Relaxed structures: Fd-3m ZnRh2O4(110) on R3m CsGeI3(11-20)

1 cell of ZnRh2O4(110) on 1 of CsGeI3(11-20), with [1-10] along [1-10-1]; the film is strained by +0.9% and −1.9% in the plane and +0.5% along its normal. The learned potential PET-MAD placed the film on the substrate, for up to three pairs of terminations. DFT then relaxed up to 6 Å on each side of the interface, with the rest of the substrate held and the rest of the film rigid, and the same atoms of each slab alone.

The interface (6 Cs, 6 Ge, 18 I, 64 O, 32 Rh and 16 Zn atoms), relaxed in r2SCAN+rVV10:
142
Lattice="5.9553 0 0 0.2331 8.5009 0 0 0 64" pbc="T T F"
I 3.172 2.799 7.554
Ge 3.184 0.594 9.145
I 5.899 0.033 9.23
Cs 0.163 4.217 9.708
I 3.036 1.965 11.525
I 3.145 6.309 11.459
I 6.019 4.215 13.566
Ge 3.276 4.501 13.566
Cs 6.187 8.499 13.566
I 3.126 6.321 15.632
I 3.01 2.07 15.669
Ge 3.16 0.25 17.735
Cs 6.07 4.248 17.735
I 6.135 8.465 17.735
I 3.01 2.07 19.801
I 3.126 6.321 19.839
I 6.019 4.215 21.905
Ge 3.276 4.501 21.905
Cs 6.187 8.499 21.905
I 3.01 2.07 24.009
I 3.126 6.321 23.971
Ge 3.16 0.25 26.075
Cs 6.07 4.248 26.075
I 6.135 8.465 26.075
I 3.051 2.251 27.945
I 3.17 6.515 28.758
I 6.022 3.954 30.012
Cs 6.034 8.25 30.571
Ge 3.723 5.085 30.99
I 2.738 1.706 31.865
Rh 1.795 4.152 31.987
O 4.412 6.2 32.207
O 1.494 6.141 32.33
O 0.13 4.064 33.57
Rh 5.958 6.167 33.634
O 2.862 4.194 33.712
Rh 2.973 6.231 33.712
O 5.886 8.183 33.704
Zn 4.466 3.092 33.893
O 3.121 8.163 33.863
Zn 1.282 0.615 34.074
O 1.462 6.117 35.065
O 4.484 6.257 35.086
Rh 1.441 4.072 35.17
Rh 4.551 8.294 35.197
O 4.383 1.842 35.346
O 1.388 2.05 35.356
Rh 2.884 1.95 36.732
Rh 5.865 1.951 36.74
O 2.812 4.006 36.704
O 6.033 3.995 36.706
Zn 4.437 5.163 36.721
Zn 1.563 7.247 36.724
O 3.174 8.405 36.734
O 5.949 8.418 36.739
O 4.374 1.861 38.119
O 1.4 2.038 38.121
Rh 1.455 4.074 38.233
Rh 4.549 8.327 38.232
O 1.513 6.11 38.344
O 4.493 6.29 38.342
Zn 1.349 0.896 39.744
Zn 4.425 3.001 39.743
O 2.836 4.165 39.744
O 6.036 4.164 39.744
Rh 3.004 6.198 39.743
Rh 5.98 6.202 39.742
O 3.169 8.233 39.743
O 5.923 8.239 39.743
O 1.512 6.112 41.141
O 4.495 6.289 41.143
Rh 1.455 4.076 41.254
Rh 4.55 8.324 41.255
O 4.374 1.86 41.366
O 1.399 2.04 41.364
Rh 5.865 1.948 42.764
Rh 2.886 1.952 42.764
O 2.829 3.989 42.764
O 6.03 3.983 42.765
Zn 4.443 5.147 42.766
Zn 1.563 7.252 42.764
O 3.175 8.414 42.765
O 5.93 8.415 42.766
O 4.374 1.861 44.163
O 1.4 2.038 44.165
Rh 1.455 4.074 44.277
Rh 4.549 8.327 44.275
O 1.513 6.11 44.388
O 4.493 6.29 44.386
Zn 1.349 0.896 45.787
Zn 4.425 3.001 45.786
O 2.836 4.165 45.788
O 6.036 4.164 45.787
Rh 3.004 6.198 45.786
Rh 5.98 6.202 45.786
O 3.169 8.233 45.786
O 5.923 8.239 45.786
O 1.512 6.112 47.184
O 4.495 6.289 47.187
Rh 1.455 4.076 47.297
Rh 4.55 8.324 47.298
O 4.374 1.86 47.41
O 1.399 2.04 47.408
Rh 5.865 1.948 48.808
Rh 2.886 1.952 48.807
O 2.829 3.989 48.808
O 6.03 3.983 48.808
Zn 4.443 5.147 48.809
Zn 1.563 7.252 48.808
O 3.175 8.414 48.809
O 5.93 8.415 48.809
O 4.374 1.861 50.206
O 1.4 2.038 50.208
Rh 1.455 4.074 50.32
Rh 4.549 8.327 50.319
O 1.513 6.11 50.431
O 4.493 6.29 50.429
Zn 1.35 0.936 51.833
Zn 4.424 2.955 51.838
O 2.847 4.162 51.822
O 6.019 4.159 51.815
Rh 3.005 6.199 51.812
Rh 5.977 6.199 51.812
O 5.918 8.252 51.846
O 3.182 8.25 51.852
O 1.512 6.099 53.206
O 4.493 6.28 53.208
Rh 1.447 4.05 53.352
Rh 4.557 8.33 53.369
O 4.379 1.865 53.48
O 1.397 2.026 53.467
Zn 4.415 4.719 54.354
Zn 1.594 7.461 54.514
O 2.794 3.941 54.801
O 6.029 3.929 54.786
Rh 2.859 1.958 54.943
Rh 5.892 1.953 54.932
O 3.216 8.354 54.909
O 5.92 8.36 54.897
O 1.394 1.809 56.146
O 4.371 1.796 56.249
Rh 4.596 8.378 56.448

The strained slab of Fd-3m ZnRh2O4(110) alone (64 O, 32 Rh and 16 Zn atoms), relaxed in r2SCAN+rVV10:
112
Lattice="5.9553 0 0 0.2331 8.5009 0 0 0 38.4" pbc="T T F"
Rh 1.556 4.204 6.94
O 1.523 6.093 7.229
O 4.499 5.991 7.356
Rh 3.029 6.209 8.547
Rh 5.977 6.2 8.536
O 0.144 4.108 8.578
O 2.832 4.115 8.604
O 3.163 8.174 8.694
O 5.918 8.173 8.684
Zn 4.473 3.26 8.986
Zn 1.327 0.503 9.131
O 1.528 6.112 10.009
O 4.5 6.256 9.996
Rh 1.472 4.08 10.109
Rh 4.549 8.294 10.101
O 4.38 1.841 10.264
O 1.403 2.034 10.273
O 2.836 3.997 11.643
O 6.043 3.993 11.634
Zn 4.448 5.172 11.643
Zn 1.567 7.212 11.638
O 3.168 8.403 11.648
O 5.94 8.408 11.645
Rh 2.891 1.944 11.662
Rh 5.87 1.945 11.663
O 4.378 1.857 13.043
O 1.405 2.034 13.046
Rh 1.46 4.069 13.158
Rh 4.554 8.323 13.156
O 1.518 6.106 13.269
O 4.498 6.286 13.267
Zn 1.354 0.892 14.668
Zn 4.429 2.997 14.667
O 2.841 4.161 14.668
O 6.041 4.16 14.668
Rh 3.009 6.194 14.667
Rh 5.985 6.198 14.667
O 3.174 8.229 14.667
O 5.928 8.235 14.667
O 1.517 6.107 16.065
O 4.499 6.285 16.067
Rh 1.459 4.072 16.178
Rh 4.554 8.32 16.179
O 4.379 1.856 16.291
O 1.404 2.036 16.288
Rh 2.891 1.948 17.688
Rh 5.87 1.944 17.689
O 2.834 3.984 17.689
O 6.035 3.979 17.689
Zn 4.448 5.143 17.69
Zn 1.568 7.248 17.689
O 3.18 8.41 17.69
O 5.935 8.411 17.69
O 4.378 1.857 19.087
O 1.405 2.034 19.089
Rh 1.46 4.069 19.201
Rh 4.554 8.323 19.2
O 1.518 6.106 19.312
O 4.498 6.286 19.31
Zn 1.354 0.892 20.712
Zn 4.429 2.997 20.711
O 2.841 4.161 20.712
O 6.041 4.16 20.712
Rh 3.009 6.194 20.711
Rh 5.985 6.198 20.71
O 3.174 8.229 20.711
O 5.928 8.235 20.71
O 1.517 6.107 22.109
O 4.499 6.285 22.111
Rh 1.459 4.072 22.222
Rh 4.554 8.32 22.223
O 4.379 1.856 22.334
O 1.404 2.036 22.332
Rh 2.891 1.948 23.732
Rh 5.87 1.944 23.732
O 2.834 3.984 23.732
O 6.035 3.979 23.732
Zn 4.448 5.143 23.733
Zn 1.568 7.248 23.732
O 3.18 8.41 23.733
O 5.935 8.411 23.734
O 4.378 1.857 25.13
O 1.405 2.034 25.133
Rh 1.46 4.069 25.244
Rh 4.554 8.323 25.243
O 1.518 6.106 25.356
O 4.498 6.286 25.354
O 2.852 4.158 26.746
O 6.024 4.155 26.74
Rh 3.01 6.195 26.736
Rh 5.982 6.195 26.736
Zn 1.355 0.932 26.757
Zn 4.428 2.951 26.762
O 3.187 8.246 26.776
O 5.922 8.248 26.77
O 1.516 6.095 28.131
O 4.498 6.276 28.132
Rh 1.452 4.046 28.276
Rh 4.562 8.326 28.294
O 4.383 1.861 28.405
O 1.402 2.022 28.392
Zn 4.42 4.715 29.278
Zn 1.599 7.457 29.438
O 2.799 3.937 29.725
O 6.034 3.925 29.711
O 3.221 8.35 29.833
O 5.925 8.356 29.821
Rh 5.897 1.949 29.857
Rh 2.864 1.954 29.867
O 1.399 1.805 31.07
O 4.376 1.792 31.174
Rh 4.601 8.374 31.372

The interface (6 Cs, 6 Ge, 18 I, 64 O, 32 Rh and 16 Zn atoms), relaxed in r2SCAN+rVV10:
142
Lattice="5.9553 0 0 0.2331 8.5009 0 0 0 64" pbc="T T F"
I 3.172 2.799 7.559
Ge 3.184 0.594 9.15
I 5.899 0.033 9.235
Cs 0.163 4.217 9.713
I 3.036 1.965 11.529
I 3.145 6.309 11.464
I 6.019 4.215 13.57
Ge 3.276 4.501 13.57
Cs 6.187 8.499 13.57
I 3.126 6.321 15.636
I 3.01 2.07 15.674
Ge 3.16 0.25 17.74
Cs 6.07 4.248 17.74
I 6.135 8.465 17.74
I 3.01 2.07 19.806
I 3.126 6.321 19.844
I 6.019 4.215 21.91
Ge 3.276 4.501 21.91
Cs 6.187 8.499 21.91
I 3.01 2.07 24.014
I 3.126 6.321 23.976
Ge 3.16 0.25 26.079
Cs 6.07 4.248 26.079
I 6.135 8.465 26.079
I 2.977 2.273 27.952
I 3.314 6.186 28.203
I 0.263 3.528 30.487
Ge 2.857 4.705 30.495
Cs 4.395 0.376 30.721
I 1.662 6.963 31.504
Rh 4.391 4.357 32.237
O 4.693 6.44 32.392
O 3.522 2.536 32.611
Zn 1.859 3.337 33.668
O 6.078 4.534 33.733
Rh 0.226 6.637 33.721
O 3.246 4.739 33.828
Rh 3.201 6.735 33.755
O 0.027 0.177 33.869
O 2.906 0.188 33.891
Zn 4.446 1.366 33.869
O 4.708 6.591 35.121
O 1.696 6.807 35.142
Rh 1.491 0.323 35.214
Rh 4.674 4.561 35.245
O 1.593 2.35 35.359
O 4.602 2.56 35.421
O 2.899 0.416 36.737
Zn 4.733 7.773 36.748
O 0.148 0.416 36.78
Rh 0.12 2.455 36.77
Rh 3.091 2.456 36.759
O 3.277 4.504 36.755
O 6.033 4.495 36.773
Zn 1.679 5.654 36.751
O 1.605 2.368 38.154
O 4.587 2.546 38.156
Rh 1.547 0.333 38.267
Rh 4.642 4.581 38.268
O 4.7 6.617 38.379
O 1.725 6.797 38.377
O 0.168 0.24 39.778
O 2.922 0.245 39.777
Zn 4.535 1.403 39.779
Zn 1.656 3.508 39.777
O 3.267 4.671 39.778
O 6.022 4.672 39.779
Rh 0.236 6.705 39.777
Rh 3.212 6.709 39.777
O 4.699 6.619 41.175
O 1.726 6.796 41.178
Rh 1.548 0.33 41.289
Rh 4.641 4.583 41.288
O 1.606 2.367 41.401
O 4.586 2.547 41.399
O 0.173 0.42 42.8
O 2.928 0.422 42.8
Rh 0.117 2.459 42.799
Rh 3.097 2.455 42.799
O 3.262 4.49 42.799
O 6.016 4.496 42.799
Zn 1.674 5.654 42.8
Zn 4.75 7.759 42.799
O 1.605 2.368 44.197
O 4.587 2.546 44.199
Rh 1.547 0.333 44.31
Rh 4.642 4.581 44.311
O 4.7 6.617 44.423
O 1.725 6.797 44.42
O 0.168 0.24 45.821
O 2.922 0.245 45.821
Zn 4.535 1.403 45.822
Zn 1.656 3.508 45.821
O 3.267 4.671 45.822
O 6.022 4.672 45.822
Rh 0.236 6.705 45.821
Rh 3.212 6.709 45.821
O 4.699 6.619 47.219
O 1.726 6.796 47.221
Rh 1.548 0.33 47.333
Rh 4.641 4.583 47.332
O 1.606 2.367 47.444
O 4.586 2.547 47.442
O 0.173 0.42 48.843
O 2.928 0.422 48.844
Rh 0.117 2.459 48.842
Rh 3.097 2.455 48.843
O 3.262 4.49 48.843
O 6.016 4.496 48.843
Zn 1.674 5.654 48.844
Zn 4.75 7.759 48.843
O 1.605 2.368 50.241
O 4.587 2.546 50.243
Rh 1.547 0.333 50.353
Rh 4.642 4.581 50.355
O 4.7 6.617 50.466
O 1.725 6.797 50.464
Zn 4.533 1.436 51.849
O 0.172 0.25 51.874
O 2.921 0.25 51.871
Zn 1.656 3.533 51.868
O 3.264 4.667 51.852
O 6.018 4.671 51.86
Rh 0.241 6.699 51.858
Rh 3.203 6.699 51.857
O 4.697 6.601 53.245
O 1.725 6.798 53.251
Rh 1.55 0.334 53.363
Rh 4.633 4.576 53.411
O 1.605 2.346 53.462
O 4.574 2.555 53.475
Zn 4.773 7.918 54.572
O 3.22 4.421 54.797
O 6.022 4.435 54.809
O 0.175 0.421 54.894
O 2.937 0.408 54.9
Rh 0.087 2.485 54.9
Rh 3.111 2.472 54.896
Zn 1.659 5.545 54.997
O 1.597 2.218 56.173
Rh 1.546 0.089 56.295
O 1.657 6.76 56.456

The strained slab of Fd-3m ZnRh2O4(110) alone (64 O, 32 Rh and 16 Zn atoms), relaxed in r2SCAN+rVV10:
112
Lattice="5.9553 0 0 0.2331 8.5009 0 0 0 38.4" pbc="T T F"
Rh 4.395 4.379 7.2
O 4.681 6.439 7.18
O 3.466 2.638 7.355
Zn 1.857 3.312 8.436
O 6.032 4.528 8.408
Zn 4.386 1.321 8.481
Rh 0.202 6.687 8.486
Rh 3.17 6.755 8.545
O 0.015 0.178 8.597
O 2.818 0.172 8.573
O 3.224 4.765 8.672
O 4.728 6.559 9.92
O 1.666 6.824 9.914
Rh 1.46 0.334 9.962
Rh 4.672 4.554 10.04
O 1.579 2.359 10.119
O 4.589 2.535 10.151
O 2.888 0.404 11.489
Rh 0.11 2.437 11.528
Rh 3.087 2.442 11.513
O 3.279 4.492 11.521
O 6.046 4.474 11.542
Zn 1.675 5.658 11.516
Zn 4.727 7.775 11.527
O 0.141 0.401 11.552
O 1.601 2.353 12.917
O 4.583 2.53 12.919
Rh 1.544 0.317 13.03
Rh 4.639 4.565 13.031
O 4.696 6.602 13.143
O 1.721 6.782 13.141
O 0.164 0.224 14.541
O 2.918 0.23 14.541
Zn 4.532 1.388 14.542
Zn 1.652 3.493 14.541
O 3.264 4.655 14.542
O 6.019 4.656 14.542
Rh 0.232 6.69 14.541
Rh 3.208 6.694 14.54
O 4.696 6.603 15.939
O 1.722 6.78 15.941
Rh 1.544 0.315 16.053
Rh 4.638 4.568 16.052
O 1.602 2.352 16.164
O 4.582 2.531 16.162
O 0.169 0.405 17.564
O 2.925 0.406 17.564
Rh 0.114 2.443 17.562
Rh 3.093 2.439 17.563
O 3.258 4.475 17.563
O 6.012 4.48 17.562
Zn 1.671 5.638 17.564
Zn 4.747 7.743 17.563
O 1.601 2.353 18.961
O 4.583 2.53 18.963
Rh 1.544 0.317 19.073
Rh 4.639 4.565 19.075
O 4.696 6.602 19.186
O 1.721 6.782 19.184
O 0.164 0.224 20.584
O 2.918 0.23 20.584
Zn 4.532 1.388 20.585
Zn 1.652 3.493 20.584
O 3.264 4.655 20.585
O 6.019 4.656 20.586
Rh 0.232 6.69 20.584
Rh 3.208 6.694 20.584
O 4.696 6.603 21.982
O 1.722 6.78 21.985
Rh 1.544 0.315 22.096
Rh 4.638 4.568 22.095
O 1.602 2.352 22.208
O 4.582 2.531 22.206
O 0.169 0.405 23.607
O 2.925 0.406 23.608
Rh 0.114 2.443 23.606
Rh 3.093 2.439 23.606
O 3.258 4.475 23.606
O 6.012 4.48 23.606
Zn 1.671 5.638 23.607
Zn 4.747 7.743 23.606
O 1.601 2.353 25.004
O 4.583 2.53 25.006
Rh 1.544 0.317 25.117
Rh 4.639 4.565 25.118
O 4.696 6.602 25.23
O 1.721 6.782 25.227
O 0.168 0.235 26.637
O 2.918 0.235 26.635
Zn 4.53 1.421 26.613
Zn 1.653 3.517 26.632
O 3.26 4.651 26.616
O 6.014 4.655 26.624
Rh 0.238 6.683 26.621
Rh 3.199 6.683 26.62
O 4.694 6.585 28.008
O 1.722 6.783 28.014
Rh 1.547 0.319 28.126
O 1.602 2.33 28.225
O 4.571 2.54 28.239
Rh 4.63 4.56 28.174
Zn 4.769 7.902 29.336
O 3.216 4.405 29.561
O 6.019 4.419 29.572
O 0.172 0.405 29.657
O 2.934 0.392 29.663
Rh 0.084 2.47 29.663
Rh 3.108 2.456 29.66
Zn 1.656 5.529 29.761
O 1.594 2.202 30.937
Rh 1.543 0.073 31.058
O 1.654 6.744 31.219

The interface (6 Cs, 6 Ge, 18 I, 64 O, 32 Rh and 16 Zn atoms), relaxed in r2SCAN+rVV10:
142
Lattice="5.9553 0 0 0.2331 8.5009 0 0 0 64" pbc="T T F"
I 3.172 2.799 7.522
Ge 3.184 0.594 9.113
I 5.899 0.033 9.198
Cs 0.163 4.217 9.676
I 3.145 6.309 11.427
I 3.036 1.965 11.493
I 6.019 4.215 13.534
Ge 3.276 4.501 13.534
Cs 6.187 8.499 13.534
I 3.01 2.07 15.638
I 3.126 6.321 15.6
Ge 3.16 0.25 17.703
Cs 6.07 4.248 17.703
I 6.135 8.465 17.703
I 3.01 2.07 19.769
I 3.126 6.321 19.807
I 6.019 4.215 21.873
Ge 3.276 4.501 21.873
Cs 6.187 8.499 21.873
I 3.126 6.321 23.939
I 3.01 2.07 23.977
Ge 3.16 0.25 26.043
Cs 6.07 4.248 26.043
I 6.135 8.465 26.043
I 3.132 2.213 27.953
I 2.797 6.378 28.291
I 5.646 4.062 30.041
Cs 0.644 0.554 30.14
Ge 2.808 5.498 30.813
O 1.615 6.447 31.952
I 4.642 7.004 31.967
Rh 1.259 4.372 32.189
O 1.223 2.392 32.383
Zn 3.026 1.928 32.881
Rh 5.433 2.445 33.544
O 5.743 4.34 33.622
O 2.636 4.613 33.654
Rh 2.766 6.642 33.667
O 2.539 0.217 33.889
O 5.511 0.539 34.009
Rh 1.04 0.291 35.245
O 4.147 2.358 35.203
Zn 2.512 3.557 35.25
Zn 5.652 5.55 35.155
O 1.302 6.72 35.164
Rh 4.013 0.303 35.274
O 4.053 6.76 35.275
O 1.046 2.261 35.39
O 2.51 0.185 36.661
O 5.502 0.396 36.664
Rh 5.528 2.436 36.73
Rh 2.646 6.669 36.733
O 5.56 4.474 36.848
O 2.58 4.645 36.873
Zn 2.513 1.358 38.249
Rh 1.093 4.554 38.249
Rh 4.069 4.558 38.249
O 1.258 6.59 38.249
O 4.012 6.595 38.249
O 0.924 2.521 38.251
O 4.124 2.52 38.25
Zn 5.625 7.753 38.251
O 5.556 4.468 39.647
O 2.583 4.645 39.65
Rh 5.498 2.433 39.76
Rh 2.638 6.68 39.761
O 2.463 0.216 39.873
O 5.443 0.396 39.871
Rh 0.974 0.308 41.271
Rh 3.954 0.304 41.271
O 0.917 2.345 41.271
O 4.119 2.339 41.271
Zn 2.531 3.503 41.272
Zn 5.607 5.608 41.271
O 1.263 6.77 41.272
O 4.018 6.771 41.273
O 2.462 0.217 42.669
O 5.444 0.395 42.671
Rh 5.499 2.43 42.783
Rh 2.637 6.683 42.782
O 5.557 4.466 42.895
O 2.582 4.646 42.892
Zn 2.513 1.358 44.293
O 0.924 2.521 44.294
O 4.124 2.52 44.294
Rh 1.093 4.554 44.293
Rh 4.069 4.558 44.292
O 1.258 6.59 44.293
O 4.012 6.595 44.293
Zn 5.625 7.753 44.294
O 5.556 4.468 45.691
O 2.583 4.645 45.693
Rh 5.498 2.433 45.804
Rh 2.638 6.68 45.805
O 2.463 0.216 45.916
O 5.443 0.396 45.914
Rh 0.974 0.308 47.314
Rh 3.954 0.304 47.315
O 0.917 2.345 47.314
O 4.119 2.339 47.315
Zn 2.531 3.503 47.316
Zn 5.607 5.608 47.315
O 1.263 6.77 47.316
O 4.018 6.771 47.316
O 2.462 0.217 48.713
O 5.444 0.395 48.715
Rh 5.499 2.43 48.827
Rh 2.637 6.683 48.825
O 5.557 4.466 48.938
O 2.582 4.646 48.936
Zn 2.513 1.358 50.336
O 0.924 2.521 50.338
O 4.124 2.52 50.337
Rh 1.093 4.554 50.336
Rh 4.069 4.558 50.336
O 1.258 6.59 50.336
O 4.012 6.595 50.336
Zn 5.625 7.753 50.337
O 5.553 4.478 51.729
O 2.584 4.635 51.74
Rh 5.518 2.438 51.84
Rh 2.617 6.674 51.84
O 5.448 0.411 51.933
O 2.442 0.211 51.96
Rh 0.98 0.305 53.347
Rh 3.933 0.316 53.336
O 0.963 2.348 53.324
O 1.204 6.752 53.312
O 4.185 2.342 53.37
Zn 2.55 3.519 53.425
Zn 5.563 5.57 53.372
O 3.934 6.778 53.4
O 2.455 0.148 54.721
O 5.453 0.481 54.764
Rh 5.522 2.54 54.87
Rh 2.545 6.605 54.854
O 5.512 4.544 55.014
O 2.557 4.617 55.04
Zn 4.762 7.91 55.906
Rh 4.035 4.532 56.313
O 4.409 2.676 56.384
O 3.728 6.566 56.483

The strained slab of Fd-3m ZnRh2O4(110) alone (64 O, 32 Rh and 16 Zn atoms), relaxed in r2SCAN+rVV10:
112
Lattice="5.9553 0 0 0.2331 8.5009 0 0 0 38.4" pbc="T T F"
O 0.627 2.618 7.046
Rh 1.006 4.658 7.219
O 1.406 6.514 7.158
Zn 1.525 1.154 7.544
O 5.485 4.535 8.472
O 2.466 4.57 8.492
Rh 5.356 2.551 8.634
Rh 2.641 6.569 8.616
O 2.436 0.124 8.728
O 5.423 0.499 8.759
Rh 0.929 0.304 10.142
Rh 3.936 0.319 10.134
O 0.801 2.36 10.081
Zn 2.441 3.542 10.136
Zn 5.61 5.61 10.093
O 1.317 6.769 10.117
O 4.021 2.371 10.196
O 4.056 6.78 10.19
O 2.449 0.209 11.549
O 5.396 0.413 11.532
Rh 2.638 6.684 11.648
Rh 5.45 2.446 11.651
O 5.537 4.483 11.756
O 2.554 4.643 11.763
Zn 2.489 1.364 13.156
O 0.9 2.527 13.158
O 4.1 2.526 13.157
Rh 1.069 4.561 13.156
Rh 4.045 4.565 13.156
O 1.234 6.596 13.157
O 3.988 6.601 13.156
Zn 5.602 7.76 13.158
O 5.532 4.474 14.555
O 2.559 4.651 14.557
Rh 5.474 2.439 14.667
Rh 2.614 6.686 14.669
O 2.439 0.222 14.78
O 5.419 0.402 14.778
Rh 0.951 0.314 16.178
Rh 3.93 0.31 16.178
O 4.095 2.345 16.178
O 0.894 2.351 16.178
Zn 2.507 3.509 16.179
Zn 5.583 5.614 16.178
O 1.239 6.777 16.179
O 3.995 6.778 16.18
O 2.438 0.224 17.576
O 5.42 0.401 17.578
Rh 5.475 2.436 17.69
Rh 2.613 6.689 17.689
O 5.533 4.473 17.802
O 2.558 4.653 17.8
Zn 2.489 1.364 19.2
O 0.9 2.527 19.201
O 4.1 2.526 19.201
Rh 1.069 4.561 19.2
Rh 4.045 4.565 19.2
O 1.234 6.596 19.2
O 3.988 6.601 19.2
Zn 5.602 7.76 19.201
O 5.532 4.474 20.598
O 2.559 4.651 20.6
Rh 5.474 2.439 20.711
Rh 2.614 6.686 20.712
O 2.439 0.222 20.823
O 5.419 0.402 20.821
Rh 0.951 0.314 22.221
Rh 3.93 0.31 22.222
O 4.095 2.345 22.222
O 0.894 2.351 22.222
Zn 2.507 3.509 22.223
Zn 5.583 5.614 22.222
O 1.239 6.777 22.223
O 3.995 6.778 22.223
O 2.438 0.224 23.62
O 5.42 0.401 23.622
Rh 5.475 2.436 23.734
Rh 2.613 6.689 23.733
O 5.533 4.473 23.845
O 2.558 4.653 23.843
Zn 2.489 1.364 25.243
O 0.9 2.527 25.245
O 4.1 2.526 25.244
Rh 1.069 4.561 25.244
Rh 4.045 4.565 25.243
O 1.234 6.596 25.244
O 3.988 6.601 25.243
Zn 5.602 7.76 25.245
O 5.529 4.485 26.636
O 2.561 4.641 26.648
Rh 5.494 2.444 26.747
Rh 2.593 6.68 26.747
O 5.424 0.417 26.84
O 2.418 0.217 26.867
Rh 3.909 0.322 28.243
O 0.939 2.354 28.231
O 1.18 6.758 28.22
Rh 0.956 0.311 28.254
O 4.161 2.348 28.277
Zn 2.526 3.526 28.332
Zn 5.54 5.576 28.279
O 3.91 6.785 28.307
O 2.431 0.154 29.628
O 5.429 0.487 29.671
Rh 5.498 2.546 29.777
Rh 2.521 6.612 29.761
O 2.533 4.624 29.947
O 5.488 4.55 29.922
Zn 4.738 7.917 30.814
Rh 4.011 4.538 31.22
O 4.385 2.682 31.291
O 3.704 6.572 31.39
